Relaxed surfaces of GeTi5N2C2 (R-3m)

Miller indices refer to the conventional cell with roughly a = 3.0 Å, c = 41.7 Å. A slab's termination, or an adsorbate's site, needn't be the most stable one. Unless it was free, the lattice is the bulk crystal's, which may come from another functional.

A (1 0 -1 13) slab (20 C, 10 Ge, 20 N and 50 Ti atoms), relaxed in r2SCAN with the first 34 atoms held:
100
Lattice="3.0455 0 0 0 35.9598 0 0 0 24.8802" pbc="T T F"
Ti 1.523 8.502 10.599
Ti 0 26.482 10.599
Ti 1.523 5.562 10.742
C 0 6.972 10.72
Ti 0 23.542 10.742
C 1.523 24.952 10.72
Ge 0 3.353 11.422
Ge 1.523 21.333 11.422
Ti 1.523 1.144 12.103
C 1.523 17.714 12.124
Ti 0 19.123 12.103
C 0 35.694 12.124
Ti 0 16.184 12.245
Ti 1.523 34.164 12.245
Ti 0 13.181 12.44
N 1.523 14.651 12.369
Ti 1.523 31.161 12.44
N 0 32.631 12.369
N 1.523 11.711 12.512
N 0 29.691 12.512
Ti 0 10.179 12.635
Ti 1.523 28.158 12.635
Ti 0 7.239 12.778
C 1.523 8.649 12.756
Ti 1.523 25.219 12.778
C 0 26.628 12.756
Ge 1.523 5.029 13.458
Ge 0 23.009 13.458
Ti 0 2.82 14.139
Ti 1.523 20.8 14.139
C 1.523 1.41 14.16
C 0 19.39 14.16
Ti 1.523 17.86 14.281
Ti 0 35.84 14.281
Ge 0 35.932 7.297
C 1.523 14.338 8.014
C 0 32.275 8.011
Ti 1.523 33.673 8.027
Ti 0 15.677 8.058
N 1.523 11.326 8.277
Ti 0 12.793 8.323
N 0 29.28 8.291
Ti 1.523 30.786 8.315
N 1.523 8.404 8.445
N 0 26.358 8.44
Ti 0 9.879 8.514
Ti 1.523 27.837 8.512
C 1.523 5.322 8.583
C 0 23.258 8.607
Ti 0 6.909 8.65
Ti 1.523 24.864 8.652
Ti 0 3.976 8.805
Ti 1.523 21.897 8.82
Ge 1.523 1.58 9.063
Ge 0 19.521 9.055
Ti 1.523 17.464 10.042
Ti 0 35.419 10.047
C 0 16.025 10.078
C 1.523 33.998 10.079
Ti 1.523 14.513 10.241
Ti 0 32.491 10.234
N 0 12.985 10.335
N 1.523 30.961 10.326
Ti 1.523 11.545 10.434
Ti 0 29.511 10.439
N 0 10.035 10.473
N 1.523 28.012 10.472
Ti 1.523 14.817 14.446
N 0 16.327 14.407
Ti 0 32.811 14.442
N 1.523 34.31 14.408
N 0 13.378 14.546
Ti 1.523 11.85 14.639
Ti 0 29.831 14.647
N 1.523 31.362 14.554
Ti 1.523 8.899 14.838
C 0 10.338 14.802
Ti 0 26.903 14.833
C 1.523 28.324 14.801
Ge 0 6.841 15.826
Ge 1.523 24.782 15.818
Ti 1.523 4.465 16.061
Ti 0 22.386 16.075
Ti 1.523 1.499 16.228
Ti 0 19.453 16.23
C 0 3.104 16.273
C 1.523 21.04 16.297
N 0 0.004 16.44
Ti 0 16.483 16.366
N 1.523 17.958 16.436
Ti 1.523 34.485 16.368
Ti 0 13.57 16.558
N 1.523 15.037 16.603
Ti 1.523 31.536 16.565
N 0 33.042 16.59
Ti 0 10.685 16.823
C 1.523 12.025 16.867
Ti 1.523 28.649 16.854
C 0 30.047 16.869
Ge 0 26.39 17.583

A (1 0 -1 13) slab (10 C, 5 Ge, 10 N and 25 Ti atoms), relaxed in r2SCAN with the first 17 atoms held:
50
Lattice="3.0455 0 0 -1.5227 17.9799 0 0 0 24.1998" pbc="T T F"
N 0 12.975 10.333
Ti 1.523 11.505 10.404
N 0 10.035 10.476
Ti 1.523 8.502 10.599
Ti 1.523 5.562 10.742
C 0 6.972 10.72
Ge 0 3.353 11.422
Ti 1.523 1.144 12.103
C 1.523 17.714 12.124
Ti 0 16.184 12.245
Ti 0 13.181 12.44
N 1.523 14.651 12.369
N 1.523 11.711 12.512
Ti 0 10.179 12.635
Ti 0 7.239 12.778
C 1.523 8.649 12.756
Ge 1.523 5.029 13.458
Ge 1.523 17.953 7.3
C 1.523 14.297 8.015
Ti 0.001 15.695 8.027
N 1.523 11.301 8.28
Ti 0 12.809 8.314
N 1.523 8.39 8.438
Ti 0 9.855 8.504
C 1.522 5.313 8.587
Ti 0 6.895 8.648
Ti -0.001 3.966 8.807
Ge 1.522 1.576 9.065
Ti 1.523 17.438 10.047
C 0 16.015 10.08
Ti 1.523 14.508 10.233
Ti 0.001 2.85 14.107
C 1.523 1.406 14.157
Ti 1.523 17.898 14.243
Ti 1.523 14.822 14.443
N 0 16.345 14.397
N 0 13.387 14.542
Ti 1.523 11.859 14.64
Ti 1.522 8.907 14.839
C 0 10.345 14.804
Ge 0.001 6.846 15.823
Ti 1.524 4.469 16.052
Ti 1.524 1.505 16.21
C 0.001 3.112 16.259
Ti 0 16.512 16.346
N 0.001 0.017 16.418
Ti 0 13.594 16.553
N 1.523 15.064 16.594
Ti 0 10.708 16.824
C 1.523 12.045 16.868
